Relaxed structures from a DFT study of the aqueous cleavage of the Si-N bond of Si(NH2)(OH)2-N(SiH3)2 (a cluster model of silicon nitride) by acid hydrolysis with H3O⁺; 3 further explicit waters

They can include metastable forms and fragments. Learned potentials proposed many of the starting structures.

The reactants' complex (19 H, 2 N, 6 O and 3 Si atoms, charge +1, singlet), relaxed in B3LYP-D4 in a continuum of water:
30
pbc="F F F"
N -0.976 -0.77 1.296
Si 0.396 -0.739 0.067
O -0.338 -0.634 -1.364
O 1.317 0.498 0.54
N 1.234 -2.212 0.14
Si 1.118 -3.366 -1.183
Si 2.279 -2.593 1.5
O 0.141 2.846 0.945
O -2.315 1.675 0.785
O -1.762 1.529 -1.889
O 0.032 3.538 -1.739
H -1.605 -1.572 1.163
H -1.568 0.094 1.219
H -0.887 0.164 -1.619
H 0.928 1.399 0.731
H -0.277 -3.83 -1.363
H 1.98 -4.512 -0.808
H 1.609 -2.784 -2.453
H 2.046 -3.993 1.926
H 3.709 -2.433 1.143
H 1.938 -1.671 2.608
H -2.331 1.556 -2.673
H 0.373 3.387 1.715
H -0.803 2.577 1.059
H -0.644 -0.814 2.269
H -2.351 1.673 -0.201
H -3.189 1.953 1.097
H -1.125 2.29 -1.968
H 0.192 3.407 -0.776
H 0.879 3.339 -2.167

The products' complex (19 H, 2 N, 6 O and 3 Si atoms, charge +1, singlet), relaxed in B3LYP-D4 in a continuum of water:
30
pbc="F F F"
N -3.013 0.858 -0.749
Si -1.75 0.382 -1.994
O -2.408 0.556 -3.463
O -0.598 1.496 -1.881
N 2.78 -0.14 0.548
Si 2.703 -0.712 2.199
Si 2.55 -1.128 -0.879
O -1.52 0.675 1.654
O -1.392 -1.149 -1.666
O -1.178 -1.909 0.83
O 0.659 1.768 0.436
H -3.38 1.807 -0.902
H -2.603 0.843 0.218
H -3.004 -0.122 -3.818
H 3.499 0.581 0.416
H 3.934 -1.431 2.62
H 1.552 -1.64 2.29
H 2.503 0.448 3.098
H 2.085 -0.276 -1.999
H 1.529 -2.144 -0.542
H 3.801 -1.813 -1.297
H -0.287 -2.226 1.044
H -0.087 1.629 -1.031
H -1.763 1.007 2.531
H -3.825 0.226 -0.74
H 1.026 2.641 0.644
H -1.269 -1.479 -0.72
H -1.261 -1.038 1.288
H 1.417 1.13 0.484
H -0.702 1.158 1.383

An intermediate (19 H, 2 N, 6 O and 3 Si atoms, charge +1, singlet), relaxed in B3LYP-D4 in a continuum of water:
30
pbc="F F F"
N -1.222 0.823 -2.569
Si -0.045 0.517 -1.052
O 1.13 1.268 -1.945
O -1.129 1.316 -0.108
N -0.217 -1.214 -1.087
Si -1.687 -1.943 -0.497
Si 1.1 -2.264 -1.537
O 1.249 0.381 0.38
O -0.66 1.609 2.587
O 0.496 -0.924 2.592
O 1.733 2.628 1.662
H -1.31 1.822 -2.785
H -0.872 0.368 -3.418
H 2.023 1.291 -1.572
H -0.963 1.428 0.858
H -2.876 -1.339 -1.149
H -1.626 -3.39 -0.817
H -1.84 -1.79 0.972
H 0.669 -3.21 -2.597
H 1.574 -3.069 -0.382
H 2.224 -1.443 -2.043
H 1.206 -1.199 3.193
H 0.989 -0.198 1.149
H -0.091 -1.694 2.515
H -2.174 0.476 -2.42
H -1.376 1.827 3.202
H 1.647 3.431 1.126
H -0.356 0.704 2.821
H 0.872 2.532 2.128
H 1.535 1.256 0.793

An intermediate (19 H, 2 N, 6 O and 3 Si atoms, charge +1, singlet), relaxed in B3LYP-D4 in a continuum of water:
30
pbc="F F F"
N 1.508 -0.801 -2.654
Si 0.233 -1.09 -1.143
O -0.489 -2.144 -2.224
O 1.587 -1.473 -0.256
N -0.195 0.612 -1.111
Si -1.822 1.113 -1.453
Si 0.936 1.778 -0.494
O -0.956 -1.489 0.144
O 1.698 -1.112 2.589
O -0.834 -0.457 2.368
O -1.403 2.09 2.402
H 1.023 -0.458 -3.488
H 1.974 -1.673 -2.923
H -1.321 -2.54 -1.928
H 1.497 -1.52 0.716
H -1.818 2.316 -2.323
H -2.584 1.469 -0.224
H -2.544 0.02 -2.143
H 0.287 3.112 -0.547
H 1.337 1.498 0.906
H 2.177 1.812 -1.313
H -1.039 0.535 2.37
H 0.136 -0.596 2.585
H 1.916 -1.787 3.252
H 2.249 -0.129 -2.443
H -1.087 -2.434 0.318
H -1.835 2.344 3.234
H -0.934 -0.869 1.367
H 2.362 -0.412 2.705
H -2.057 2.285 1.711

An intermediate (19 H, 2 N, 6 O and 3 Si atoms, charge +1, singlet), relaxed in B3LYP-D4 in a continuum of water:
30
pbc="F F F"
N 0.849 -2.534 -1.748
Si 0.084 -0.909 -0.963
O -0.535 -1.766 0.33
O 1.606 -0.317 -0.858
N -0.787 0.695 -0.192
Si -0.838 2.094 -1.343
Si -2.416 0.334 0.525
O -0.86 -0.641 -2.3
O 0.502 -1.187 2.885
O 0.585 1.459 2.289
O 2.301 2.027 0.273
H 1.368 -2.328 -2.61
H 1.524 -2.976 -1.115
H -0.563 -2.734 0.303
H 1.838 0.558 -0.451
H -0.816 3.316 -0.511
H -2.108 2.014 -2.09
H 0.333 2.052 -2.235
H -3.135 1.632 0.558
H -3.136 -0.604 -0.352
H -2.243 -0.166 1.898
H -0.223 0.996 0.632
H -0.766 -1.192 -3.09
H 0.148 -1.458 2.009
H 0.158 -3.254 -1.989
H 0.103 1.993 2.937
H 0.593 0.53 2.636
H 3.243 2.026 0.5
H 1.375 -1.604 2.943
H 1.82 1.944 1.13
